Relaxed structures from a DFT study of Cu at the coincidence interface of Ir(111) with β-Si3N4(0001)

They can include metastable forms and reference structures, such as a clean host or a free molecule. Learned potentials proposed many of the starting structures, and made any amorphous part.

A periodic cell (CuIr124N96Si72), relaxed in r2SCAN with the first 67 atoms held:
293
Lattice="13.5935 0 0 -6.7967 11.7723 0 -0.6622 -0.2067 22.9038" pbc="T T T"
Ir -0.175 1.789 1.442
Ir 5.171 1.795 1.435
Ir 10.735 1.868 1.389
Ir 0.954 4.197 1.37
Ir -2.969 6.338 1.383
Ir -3.002 11.196 1.44
Ir -0.253 11.193 1.434
Ir 9.219 4.051 1.47
Ir 7.773 6.46 1.53
Ir -0.32 6.565 1.455
Ir 2.485 6.605 1.521
Ir 5.256 11.116 1.526
Ir -1.621 4.132 1.635
Ir 3.691 4.161 1.587
Ir 6.486 4.155 1.584
Ir -4.312 8.729 1.578
Ir 1.13 8.877 1.57
Ir 3.842 8.855 1.643
Ir -5.702 11.151 1.582
Ir 2.544 11.29 1.57
Ir 2.469 1.737 1.694
Ir 7.839 1.787 1.68
Ir 5.148 6.513 1.658
Ir 6.515 8.815 1.656
Ir -1.596 8.893 1.679
Si 2.797 -0.15 20.997
N 4.523 0.003 20.964
N 11.264 1.145 21
N 2.027 1.412 20.97
N 6.979 1.462 20.963
Si 5.244 1.575 20.997
N 0.154 5.288 21.009
N 8.917 5.367 21.014
N -2.249 8.92 20.965
N 1.953 9.21 21.017
N 6.962 9.413 21.047
Si -1.275 10.36 20.984
Si -1.239 2.528 21.108
Si 9.57 3.732 21.108
N 4.636 4.958 21.062
Si -1.589 5.54 21.111
Si 5.614 6.447 21.135
Si 2.742 7.613 21.112
Si 5.185 9.518 21.121
N -2.284 3.933 21.216
N 4.514 7.858 21.194
N 8.872 -0.081 22.366
Si 10.645 0.282 22.378
Si 7.887 1.444 22.43
Si 1.595 2.211 22.436
N 4.719 2.359 22.413
N 2.426 3.825 22.381
Si 4.23 4.003 22.446
Si 1.222 5.179 22.379
Si 8.481 6.345 22.387
N 6.786 6.453 22.375
N 2.162 6.594 22.355
N -4.546 8.063 22.375
Si -2.733 8.147 22.429
Si -5.604 9.538 22.435
Si 1.342 10.043 22.408
N -0.333 10.408 22.403
N 4.593 10.528 22.363
N -4.419 10.777 22.409
N -0.151 2.511 22.5
N 9.013 2.805 22.5
N -2.12 6.487 22.5
Ir 11.971 1.023 3.645
Ir 1.068 5.697 3.64
Ir 9.269 5.687 3.648
Ir 3.855 0.97 3.745
Ir 6.49 0.971 3.745
Ir 5.14 3.346 3.749
Ir -4.338 10.392 3.745
Ir 1.099 10.444 3.744
Ir -1.631 10.463 3.749
Ir 1.073 0.989 3.807
Ir 9.258 1.025 3.824
Ir -0.268 3.343 3.789
Ir 2.421 3.344 3.83
Ir 7.895 3.367 3.789
Ir 10.614 3.36 3.808
Ir -1.621 5.701 3.8
Ir 3.767 5.712 3.784
Ir 6.522 5.687 3.791
Ir -2.976 8.031 3.809
Ir -0.257 8.05 3.776
Ir 7.9 8.03 3.772
Ir 2.428 8.079 3.776
Ir 5.162 8.064 3.827
Ir 6.543 10.421 3.802
Ir 3.832 10.451 3.769
Ir -0.295 0.207 6.011
Ir 2.427 0.212 5.984
Ir 5.155 0.216 6.003
Ir 7.887 0.219 5.956
Ir 10.617 0.2 5.995
Ir -1.639 2.545 5.981
Ir 1.067 2.559 6.007
Ir 3.8 2.557 5.982
Ir 6.532 2.564 5.974
Ir 9.254 2.59 6.006
Ir -3.002 4.933 5.987
Ir -0.254 4.915 5.973
Ir 2.441 4.934 5.972
Ir 5.142 4.903 5.973
Ir 7.877 4.937 5.991
Ir -4.371 7.266 5.957
Ir -1.619 7.262 5.968
Ir 1.109 7.282 5.993
Ir 3.785 7.284 6.014
Ir 6.516 7.266 6.017
Ir -5.709 9.628 5.981
Ir -3.002 9.624 5.964
Ir -0.278 9.635 5.973
Ir 2.436 9.638 5.982
Ir 5.167 9.632 6.03
Ir -1.64 8.839 8.136
Ir -3.009 11.183 8.128
Ir 2.458 1.757 8.238
Ir 5.182 1.781 8.187
Ir 7.906 1.793 8.187
Ir 10.63 1.79 8.227
Ir -1.619 4.144 8.157
Ir 1.085 4.149 8.199
Ir 3.787 4.138 8.182
Ir 6.527 4.132 8.179
Ir 9.253 4.16 8.226
Ir -3.062 6.54 8.207
Ir -0.262 6.495 8.156
Ir 5.137 6.466 8.186
Ir -4.366 8.829 8.233
Ir 1.063 8.846 8.187
Ir 3.768 8.842 8.201
Ir 6.501 8.843 8.227
Ir -5.739 11.222 8.216
Ir -0.231 11.238 8.17
Ir 2.441 11.196 8.18
Ir -0.284 1.755 8.255
Ir 7.889 6.521 8.261
Ir 5.151 11.168 8.331
Ir 2.408 6.491 8.351
Cu -1.579 10.427 10.126
Ir -1.684 5.81 10.243
Ir 9.274 0.991 10.331
Ir 2.443 3.335 10.34
Ir -0.316 8.025 10.319
Ir 5.053 7.99 10.334
Ir -4.387 10.441 10.337
Ir 3.907 0.905 10.359
Ir 6.704 1.027 10.411
Ir -0.244 3.261 10.412
Ir 5.202 3.281 10.416
Ir 7.934 3.366 10.425
Ir 10.673 3.413 10.425
Ir 6.516 5.685 10.38
Ir 11.881 0.935 10.482
Ir 1.166 1.047 10.514
Ir 3.804 5.555 10.483
Ir 9.205 5.802 10.499
Ir 7.821 8.109 10.504
Ir -2.971 8.202 10.511
Ir 1.013 10.372 10.504
Ir 6.551 10.423 10.517
Ir 0.958 5.628 10.551
Ir 2.291 8.003 10.687
Ir 3.724 10.343 10.661
N 2.179 9.646 12.002
Si -1.195 10.342 12.343
N 4.448 0.111 12.39
Si 5.211 1.798 12.394
N -2.193 8.898 12.39
N 7.03 9.293 12.353
Si 5.259 9.521 12.432
Si -4.11 11.514 12.43
N 11.601 1.085 12.507
N 1.8 1.222 12.495
N 6.855 1.346 12.496
Si -1.151 2.568 12.495
Si 9.399 3.759 12.455
N -2.373 3.86 12.51
N 0.18 5.41 12.514
N 9.011 5.412 12.519
Si -1.542 5.509 12.49
Si 5.813 6.317 12.472
Si 3.245 6.896 12.511
N 4.792 7.821 12.47
N 4.285 5.401 12.647
N 9.111 0.048 13.697
Si 1.606 10.215 13.676
Si 10.889 0.214 13.785
Si 7.986 1.417 13.775
Si 1.509 2.281 13.813
N 2.233 3.902 13.76
N -4.507 7.881 13.781
Si -2.747 8.042 13.787
Si -5.546 9.29 13.797
N -0.174 10.315 13.767
N -0.199 2.594 13.941
N 4.724 2.603 13.857
N 8.974 2.873 13.877
Si 3.945 4.171 13.872
Si 1.184 5.327 13.868
N 6.675 6.34 13.947
Si 8.433 6.264 13.866
N -2.058 6.419 13.884
N 2.264 6.737 13.916
N 4.78 10.354 13.873
N -4.513 10.678 13.895
N 4.55 0.015 15.196
N 4.542 7.844 15.249
N -2.229 8.891 15.249
N 2.052 9.31 15.164
Si -1.198 10.336 15.223
N 11.351 1.05 15.274
N 2.031 1.438 15.277
N 7.018 1.444 15.259
Si 5.258 1.653 15.254
Si -1.23 2.506 15.324
Si 9.546 3.743 15.3
N -2.282 3.929 15.285
N 4.526 4.987 15.321
N 0.208 5.384 15.319
N 8.867 5.373 15.32
Si -1.559 5.554 15.316
Si 5.591 6.404 15.326
Si 2.765 7.682 15.275
N 7.032 9.288 15.255
Si 5.272 9.468 15.291
Si -4.021 11.595 15.28
Si 1.555 10.158 16.648
N 9.067 0.007 16.672
Si 10.833 0.19 16.699
Si 8.015 1.441 16.692
Si 1.54 2.315 16.71
N 4.77 2.506 16.708
N 9.045 2.889 16.741
N 2.262 3.943 16.719
Si 4.029 4.121 16.744
Si 1.218 5.385 16.732
Si 8.347 6.236 16.737
N -2.037 6.425 16.749
N 2.24 6.844 16.727
N -4.529 7.86 16.712
Si -2.762 8.047 16.692
Si -5.575 9.291 16.707
N -0.213 10.318 16.669
N 4.77 10.339 16.725
N -4.542 10.739 16.714
N -0.231 2.485 16.759
N 6.573 6.403 16.765
N 4.53 0.006 18.111
N 11.335 1.043 18.148
N 2.019 1.446 18.148
N 7.024 1.458 18.134
Si 5.25 1.629 18.138
N -2.253 8.893 18.132
N 2.027 9.293 18.116
Si -1.218 10.342 18.114
Si -4.036 11.595 18.145
Si -1.231 2.494 18.193
Si 9.554 3.747 18.188
N -2.273 3.932 18.21
N 4.542 4.977 18.185
N 0.218 5.395 18.167
N 8.817 5.362 18.174
Si -1.552 5.556 18.192
Si 5.573 6.427 18.204
Si 2.76 7.674 18.175
N 4.525 7.858 18.195
N 7.013 9.315 18.154
Si 5.242 9.48 18.18
N 9.056 0.001 19.614
Si 10.822 0.195 19.583
Si 8.017 1.448 19.571
Si 1.525 2.319 19.581
N -0.247 2.482 19.639
N 4.754 2.495 19.576
N 9.046 2.898 19.633
N 2.26 3.944 19.642
Si 4.043 4.118 19.62
Si 1.206 5.378 19.599
Si 8.327 6.231 19.603
N -2.04 6.416 19.635
N 6.567 6.43 19.636
N 2.256 6.807 19.608
N -4.552 7.86 19.631
Si -2.777 8.036 19.57
Si -5.6 9.312 19.604
Si 1.527 10.143 19.568
N -0.232 10.331 19.556
N 4.735 10.345 19.612
N -4.548 10.737 19.578

A slab (CuIr124N96Si72), relaxed in r2SCAN with the first 67 atoms held:
293
Lattice="13.5935 0 0 -6.7967 11.7723 0 0 0 34.08" pbc="T T F"
N 4.512 0.007 15.265
N 11.263 1.143 15.309
N 2.021 1.412 15.267
N 6.974 1.462 15.267
Si 5.238 1.579 15.294
N 4.63 4.959 15.343
N 0.153 5.286 15.309
N 8.916 5.365 15.309
N -2.256 8.92 15.267
N 1.944 9.202 15.343
N 6.962 9.406 15.343
Si -1.286 10.365 15.294
Si -4.009 11.622 15.294
Si -1.24 2.526 15.41
Si 9.57 3.73 15.41
Si -1.59 5.539 15.41
Si 5.612 6.444 15.424
Si 2.74 7.608 15.424
Si 5.184 9.514 15.424
N 11.308 3.931 15.517
N 4.512 7.856 15.495
Si 10.638 0.276 16.682
Si 7.883 1.437 16.733
Si 1.588 2.211 16.733
N 4.718 2.366 16.71
N 2.419 3.825 16.675
Si 4.221 4.007 16.731
Si 1.216 5.178 16.682
Si 8.479 6.34 16.682
N 6.784 6.451 16.665
N 2.16 6.59 16.665
N -4.545 8.058 16.675
Si -2.731 8.146 16.733
Si 7.99 9.528 16.731
Si 1.325 10.032 16.731
N -0.345 10.422 16.71
N 4.593 10.525 16.665
N -4.431 10.778 16.71
N 2.068 11.683 16.675
N -0.155 2.509 16.801
N 9.012 2.798 16.801
N -2.118 6.487 16.801
Ir 4.514 1.592 18.641
Ir 10.074 1.666 18.585
Ir 0.295 3.995 18.585
Ir 9.963 6.134 18.585
Ir -3.658 10.989 18.641
Ir -0.913 10.986 18.641
Ir -0.835 1.588 18.661
Ir 8.554 3.848 18.661
Ir 7.115 6.255 18.73
Ir -0.98 6.359 18.661
Ir 1.825 6.401 18.73
Ir 4.596 10.91 18.73
Ir 11.308 3.931 18.84
Ir 3.032 3.961 18.783
Ir 5.827 3.951 18.783
Ir 8.624 8.521 18.783
Ir 0.473 8.669 18.783
Ir 7.236 10.947 18.783
Ir 1.879 11.084 18.783
Ir 1.815 1.53 18.889
Ir 7.179 1.582 18.889
Ir 4.49 6.31 18.857
Ir 3.184 8.647 18.857
Ir 5.862 8.61 18.857
Ir -2.255 8.682 18.889
N 4.512 0.007 6.5
N 11.309 3.932 6.519
N 4.512 7.856 6.519
N 11.292 1.085 6.721
N 6.989 1.412 6.713
N 2.058 1.45 6.713
N 4.492 5.014 6.718
N 0.189 5.34 6.721
N 8.852 5.37 6.721
N -2.307 8.933 6.713
N 2.061 9.294 6.718
N 6.983 9.259 6.717
Si 2.811 0.054 6.941
Si 5.403 1.458 6.941
Si -1.474 10.283 6.941
Si 12.12 2.436 6.957
Si 9.609 3.977 6.957
Si -1.395 5.381 6.957
Si 5.325 6.362 6.956
Si 2.812 7.899 6.956
Si 5.399 9.306 6.956
N 9.045 0.006 8.084
Si 10.8 0.193 8.062
Si 8.006 1.433 8.055
Si 1.531 2.321 8.055
N 4.71 2.466 8.139
N 2.247 3.934 8.084
Si 4.002 4.121 8.058
Si 1.207 5.36 8.062
Si 8.326 6.241 8.062
N 9.041 7.855 8.084
Si -2.798 8.041 8.055
Si 8.002 9.281 8.058
Si 1.533 10.165 8.058
N -0.255 10.379 8.139
N -4.512 10.722 8.139
N -0.256 2.537 8.156
N 9.087 2.872 8.156
N -2.091 6.386 8.156
N 6.541 6.459 8.157
N 2.288 6.797 8.157
N 4.707 10.311 8.157
N 4.512 0.007 9.528
N 11.335 1.014 9.581
N 1.973 1.448 9.571
N 7.029 1.486 9.571
Si 5.262 1.638 9.602
Si -1.248 2.469 9.624
Si 9.524 3.765 9.624
N 11.309 3.932 9.559
N 4.535 4.943 9.578
N 0.229 5.413 9.581
N 8.769 5.368 9.581
Si -1.536 5.561 9.624
Si 5.549 6.394 9.624
Si 2.728 7.689 9.624
N 4.512 7.856 9.558
N -2.263 8.861 9.571
N 1.978 9.292 9.578
N 7.023 9.332 9.578
Si 5.26 9.484 9.624
Si -1.247 10.314 9.602
Si -4.072 11.614 9.602
N 9.046 0.005 11.026
Si 10.808 0.187 11.015
Si 8.009 1.441 11.005
Si 1.522 2.319 11.005
N -0.25 2.49 11.048
N 4.749 2.501 11.02
N 9.043 2.891 11.048
N 2.247 3.935 11.025
Si 4.01 4.12 11.015
Si 1.208 5.37 11.015
Si 8.316 6.237 11.015
N -2.053 6.414 11.048
N 6.546 6.411 11.046
N 2.244 6.816 11.046
N 9.04 7.854 11.025
Si -2.792 8.035 11.005
Si 7.998 9.288 11.015
Si 1.528 10.158 11.015
N -0.244 10.328 11.02
N 4.746 10.34 11.046
N -4.562 10.738 11.02
N 4.512 0.007 12.428
N 2 1.444 12.444
N 7.012 1.465 12.444
N -2.272 8.886 12.444
N 11.325 1.044 12.458
Si 5.239 1.629 12.451
Si -1.246 2.493 12.494
Si 9.543 3.751 12.494
N 11.309 3.932 12.507
N 4.529 4.974 12.464
N 0.208 5.39 12.458
N 8.799 5.361 12.458
Si -1.558 5.551 12.494
Si 5.557 6.423 12.495
Si 2.749 7.667 12.495
N 4.512 7.856 12.5
N 2.008 9.281 12.464
N 6.999 9.311 12.464
Si 5.23 9.477 12.495
Si -1.243 10.34 12.451
Si -4.052 11.598 12.451
Si 10.815 0.194 13.895
Si 8.011 1.446 13.879
Si 1.517 2.318 13.879
N -0.255 2.485 13.935
N 4.743 2.499 13.878
N 9.041 2.897 13.935
N 2.251 3.941 13.936
Si 4.031 4.121 13.905
Si 1.199 5.372 13.895
Si 8.319 6.228 13.895
N -2.046 6.413 13.935
N 6.559 6.425 13.922
N 2.25 6.797 13.922
N 9.033 7.855 13.936
Si -2.789 8.03 13.879
Si 7.987 9.307 13.905
Si 1.518 10.139 13.905
N -0.243 10.334 13.878
N 4.727 10.344 13.921
N -4.558 10.734 13.878
N 2.252 11.771 13.936
Ir 11.319 0.819 20.84
Ir 0.405 5.487 20.844
Ir 8.614 5.475 20.843
Ir 3.197 0.765 20.95
Ir 5.828 0.761 20.948
Ir 0.424 0.786 20.994
Ir 8.603 0.817 21.023
Ir -0.935 3.136 21.015
Ir 1.764 3.138 21.02
Ir 4.493 3.133 20.966
Ir 9.947 3.146 21.001
Ir 7.24 3.154 20.992
Ir -2.277 5.497 21.002
Ir 3.113 5.492 20.971
Ir 5.867 5.468 20.984
Ir -3.623 7.823 21.018
Ir -0.918 7.837 20.995
Ir 4.514 7.85 21.017
Ir 7.253 7.817 20.97
Ir 1.773 7.877 20.991
Ir -4.984 10.184 20.953
Ir 0.444 10.233 20.951
Ir 3.172 10.243 20.969
Ir 5.899 10.216 20.984
Ir -2.285 10.257 20.951
Ir 4.516 0.003 23.213
Ir 7.232 0.009 23.178
Ir 0.424 2.35 23.204
Ir 3.149 2.352 23.182
Ir 5.868 2.363 23.194
Ir 8.593 2.371 23.206
Ir 11.305 2.35 23.185
Ir -0.917 4.712 23.188
Ir 1.794 4.722 23.187
Ir 4.501 4.71 23.189
Ir 7.222 4.721 23.194
Ir 9.949 4.717 23.182
Ir -2.272 7.06 23.205
Ir 0.448 7.069 23.199
Ir 3.146 7.076 23.196
Ir 5.871 7.053 23.193
Ir 8.584 7.063 23.188
Ir -3.637 9.418 23.176
Ir -0.917 9.421 23.193
Ir 1.796 9.435 23.184
Ir 4.525 9.425 23.192
Ir 7.244 9.414 23.184
Ir -5.005 11.771 23.195
Ir 3.16 11.771 23.19
Ir 5.868 11.762 23.192
Ir 1.792 1.57 25.41
Ir 4.507 1.574 25.385
Ir 7.239 1.571 25.414
Ir 9.943 1.573 25.398
Ir 12.667 1.573 25.399
Ir 0.429 3.929 25.391
Ir 3.145 3.927 25.393
Ir 5.871 3.927 25.397
Ir 8.591 3.921 25.414
Ir 11.312 3.926 25.4
Ir -0.919 6.282 25.404
Ir 1.79 6.284 25.405
Ir 4.511 6.283 25.404
Ir 7.238 6.277 25.4
Ir 9.953 6.276 25.39
Ir -2.277 8.64 25.409
Ir 0.44 8.637 25.4
Ir 3.152 8.64 25.399
Ir 5.875 8.637 25.398
Ir 8.599 8.629 25.39
Ir -3.636 10.988 25.385
Ir -0.914 11.006 25.396
Ir 1.798 11.014 25.397
Ir 4.508 11.004 25.41
Ir 7.231 10.991 25.395
Ir 0.431 0.782 27.579
Ir 3.167 0.784 27.572
Ir 5.861 0.782 27.565
Ir 11.32 0.784 27.564
Ir -0.927 3.143 27.575
Ir 1.789 3.141 27.572
Ir 4.513 3.144 27.558
Ir 7.221 3.152 27.565
Ir 9.963 3.155 27.564
Ir -2.287 5.482 27.573
Ir 0.444 5.491 27.575
Ir 3.147 5.494 27.569
Ir 5.878 5.485 27.572
Ir 8.593 5.501 27.577
Ir 7.237 7.85 27.563
Ir -3.639 7.852 27.569
Ir -0.92 7.862 27.575
Ir 1.792 7.854 27.572
Ir 4.511 7.858 27.572
Ir -5.004 10.203 27.555
Ir -2.284 10.207 27.579
Ir 0.426 10.199 27.55
Ir 3.167 10.198 27.557
Ir 5.878 10.209 27.577
Cu 8.596 0.789 27.658

A slab (CuIr124N96Si72), relaxed in r2SCAN with the first 67 atoms held:
293
Lattice="13.5935 0 0 -6.7967 11.7723 0 0 0 34.08" pbc="T T F"
N 4.512 0.007 15.265
N 11.263 1.143 15.309
N 2.021 1.412 15.267
N 6.974 1.462 15.267
Si 5.238 1.579 15.294
N 4.63 4.959 15.343
N 0.153 5.286 15.309
N 8.916 5.365 15.309
N -2.256 8.92 15.267
N 1.944 9.202 15.343
N 6.962 9.406 15.343
Si -1.286 10.365 15.294
Si -4.009 11.622 15.294
Si -1.24 2.526 15.41
Si 9.57 3.73 15.41
Si -1.59 5.539 15.41
Si 5.612 6.444 15.424
Si 2.74 7.608 15.424
Si 5.184 9.514 15.424
N 11.308 3.931 15.517
N 4.512 7.856 15.495
Si 10.638 0.276 16.682
Si 7.883 1.437 16.733
Si 1.588 2.211 16.733
N 4.718 2.366 16.71
N 2.419 3.825 16.675
Si 4.221 4.007 16.731
Si 1.216 5.178 16.682
Si 8.479 6.34 16.682
N 6.784 6.451 16.665
N 2.16 6.59 16.665
N -4.545 8.058 16.675
Si -2.731 8.146 16.733
Si 7.99 9.528 16.731
Si 1.325 10.032 16.731
N -0.345 10.422 16.71
N 4.593 10.525 16.665
N -4.431 10.778 16.71
N 2.068 11.683 16.675
N -0.155 2.509 16.801
N 9.012 2.798 16.801
N -2.118 6.487 16.801
Ir 4.514 1.592 18.641
Ir 10.074 1.666 18.585
Ir 0.295 3.995 18.585
Ir 9.963 6.134 18.585
Ir -3.658 10.989 18.641
Ir -0.913 10.986 18.641
Ir -0.835 1.588 18.661
Ir 8.554 3.848 18.661
Ir 7.115 6.255 18.73
Ir -0.98 6.359 18.661
Ir 1.825 6.401 18.73
Ir 4.596 10.91 18.73
Ir 11.308 3.931 18.84
Ir 3.032 3.961 18.783
Ir 5.827 3.951 18.783
Ir 8.624 8.521 18.783
Ir 0.473 8.669 18.783
Ir 7.236 10.947 18.783
Ir 1.879 11.084 18.783
Ir 1.815 1.53 18.889
Ir 7.179 1.582 18.889
Ir 4.49 6.31 18.857
Ir 3.184 8.647 18.857
Ir 5.862 8.61 18.857
Ir -2.255 8.682 18.889
N 4.511 0.007 6.502
N 11.309 3.932 6.52
N 4.512 7.855 6.52
N 11.291 1.085 6.723
N 2.057 1.449 6.714
N 6.988 1.411 6.714
N 4.493 5.013 6.719
N 0.189 5.34 6.723
N 8.852 5.37 6.722
N -2.306 8.932 6.714
N 2.061 9.293 6.719
N 6.983 9.26 6.719
Si 2.811 0.053 6.942
Si 5.403 1.457 6.942
Si -1.475 10.283 6.942
Si 12.119 2.436 6.958
Si 9.608 3.977 6.958
Si -1.395 5.381 6.958
Si 5.325 6.362 6.958
Si 2.812 7.898 6.957
Si 5.399 9.306 6.957
N 9.045 0.006 8.085
Si 10.799 0.193 8.063
Si 8.006 1.433 8.056
Si 1.531 2.32 8.056
N 4.709 2.466 8.14
N 2.246 3.933 8.085
Si 4.002 4.12 8.059
Si 1.207 5.359 8.064
Si 8.326 6.241 8.063
N 9.041 7.854 8.085
Si -2.797 8.041 8.056
Si 8.002 9.281 8.059
Si 1.533 10.165 8.059
N -0.255 10.379 8.14
N -4.512 10.721 8.14
N -0.257 2.536 8.157
N 9.086 2.872 8.157
N -2.091 6.385 8.158
N 6.541 6.458 8.158
N 2.288 6.797 8.159
N 4.707 10.311 8.158
N 4.512 0.007 9.53
N 11.334 1.014 9.582
N 1.973 1.447 9.572
N 7.028 1.486 9.572
Si 5.262 1.638 9.604
Si -1.248 2.468 9.626
Si 9.524 3.765 9.626
N 11.309 3.931 9.56
N 4.534 4.943 9.58
N 0.229 5.412 9.582
N 8.77 5.368 9.582
Si -1.536 5.56 9.626
Si 5.549 6.393 9.625
Si 2.728 7.689 9.626
N 4.512 7.855 9.56
N -2.262 8.861 9.572
N 1.979 9.292 9.579
N 7.023 9.33 9.579
Si 5.26 9.484 9.625
Si -1.247 10.314 9.604
Si -4.072 11.614 9.604
N 9.046 0.005 11.026
Si 10.808 0.187 11.016
Si 8.008 1.441 11.006
Si 1.522 2.318 11.006
N -0.25 2.489 11.049
N 4.748 2.5 11.021
N 9.043 2.89 11.049
N 2.247 3.935 11.027
Si 4.01 4.12 11.016
Si 1.208 5.37 11.016
Si 8.316 6.237 11.016
N -2.053 6.414 11.049
N 6.547 6.41 11.047
N 2.242 6.816 11.048
N 9.04 7.854 11.027
Si -2.792 8.035 11.006
Si 7.998 9.288 11.016
Si 1.528 10.158 11.016
N -0.244 10.327 11.021
N 4.747 10.34 11.047
N -4.563 10.738 11.021
N 4.512 0.007 12.429
N 2 1.443 12.445
N 7.011 1.464 12.445
N -2.273 8.886 12.445
N 11.325 1.044 12.459
Si 5.238 1.629 12.452
Si -1.246 2.492 12.495
Si 9.543 3.751 12.495
N 11.309 3.931 12.508
N 4.529 4.974 12.465
N 0.208 5.389 12.459
N 8.8 5.361 12.459
Si -1.558 5.55 12.495
Si 5.557 6.423 12.496
Si 2.749 7.667 12.496
N 4.512 7.855 12.501
N 2.009 9.282 12.465
N 6.999 9.31 12.465
Si 5.23 9.476 12.496
Si -1.244 10.339 12.452
Si -4.053 11.598 12.452
Si 10.815 0.194 13.895
Si 8.011 1.446 13.879
Si 1.517 2.318 13.879
N -0.255 2.484 13.936
N 4.744 2.499 13.879
N 9.04 2.897 13.936
N 2.251 3.94 13.937
Si 4.031 4.12 13.906
Si 1.199 5.372 13.895
Si 8.319 6.228 13.895
N -2.047 6.413 13.935
N 6.56 6.425 13.922
N 2.25 6.797 13.922
N 9.033 7.855 13.937
Si -2.789 8.03 13.879
Si 7.987 9.306 13.905
Si 1.518 10.139 13.906
N -0.242 10.333 13.879
N 4.727 10.344 13.922
N -4.558 10.734 13.879
N 2.252 11.771 13.937
Ir 11.319 0.819 20.843
Ir 0.406 5.488 20.844
Ir 8.614 5.475 20.843
Ir 3.199 0.762 20.947
Ir -2.287 10.258 20.948
Ir 0.423 0.785 20.992
Ir 5.829 0.761 20.951
Ir 8.603 0.817 21.021
Ir -0.931 3.139 21.005
Ir 1.764 3.14 21.024
Ir 4.487 3.137 20.956
Ir 9.949 3.146 21.003
Ir 7.239 3.154 20.995
Ir -2.277 5.495 21.003
Ir 3.108 5.495 20.973
Ir 5.865 5.466 20.983
Ir -3.624 7.823 21.015
Ir -0.917 7.842 21.001
Ir 7.255 7.818 20.968
Ir 1.774 7.866 20.987
Ir 4.511 7.85 21.022
Ir -4.983 10.185 20.954
Ir 0.446 10.229 20.955
Ir 3.171 10.241 20.971
Ir 5.903 10.219 20.983
Ir 1.792 0.001 23.192
Ir 4.514 0.002 23.215
Ir 7.233 0.006 23.175
Ir 0.423 2.349 23.204
Ir 3.152 2.35 23.18
Ir 5.872 2.362 23.195
Ir 8.593 2.37 23.203
Ir 11.304 2.351 23.185
Ir -0.908 4.714 23.19
Ir 1.791 4.714 23.187
Ir 4.491 4.711 23.192
Ir 7.22 4.723 23.194
Ir 9.951 4.718 23.182
Ir -2.272 7.058 23.204
Ir 0.441 7.065 23.194
Ir 3.157 7.079 23.19
Ir 5.874 7.053 23.192
Ir 8.584 7.06 23.187
Ir -3.635 9.417 23.175
Ir -0.92 9.421 23.195
Ir 1.796 9.42 23.194
Ir 4.528 9.425 23.194
Ir 7.244 9.413 23.183
Ir 3.158 11.767 23.186
Ir 5.869 11.76 23.195
Cu 1.796 6.283 25.349
Ir 1.794 1.565 25.404
Ir 4.513 1.564 25.388
Ir 7.232 1.577 25.412
Ir 9.952 1.58 25.392
Ir 12.664 1.564 25.399
Ir 0.431 3.933 25.393
Ir 3.142 3.931 25.394
Ir 5.873 3.931 25.4
Ir 8.592 3.929 25.402
Ir 11.311 3.928 25.404
Ir -0.919 6.28 25.407
Ir 4.512 6.284 25.404
Ir 7.246 6.277 25.401
Ir 9.947 6.276 25.389
Ir -2.281 8.637 25.402
Ir 0.438 8.625 25.399
Ir 3.157 8.63 25.401
Ir 5.881 8.634 25.393
Ir 8.6 8.631 25.391
Ir -3.64 10.984 25.386
Ir -0.925 11.004 25.387
Ir 1.8 10.997 25.397
Ir 4.52 11.004 25.401
Ir 7.237 10.988 25.395
Ir 0.462 5.505 27.539
Ir 3.132 5.505 27.533
Ir 1.793 7.827 27.538
Ir 0.44 0.783 27.579
Ir 3.157 0.785 27.573
Ir 5.876 0.787 27.579
Ir 8.592 0.788 27.573
Ir 11.303 0.787 27.577
Ir -0.924 3.14 27.57
Ir 1.791 3.148 27.555
Ir 4.512 3.141 27.552
Ir 7.226 3.143 27.578
Ir 9.961 3.146 27.576
Ir -2.288 5.493 27.571
Ir 5.88 5.497 27.569
Ir 8.594 5.495 27.578
Ir -3.633 7.85 27.57
Ir -0.913 7.849 27.562
Ir 4.505 7.846 27.56
Ir 7.233 7.848 27.565
Ir -5.004 10.205 27.56
Ir -2.283 10.204 27.574
Ir 0.433 10.2 27.551
Ir 3.164 10.205 27.561
Ir 5.88 10.206 27.572
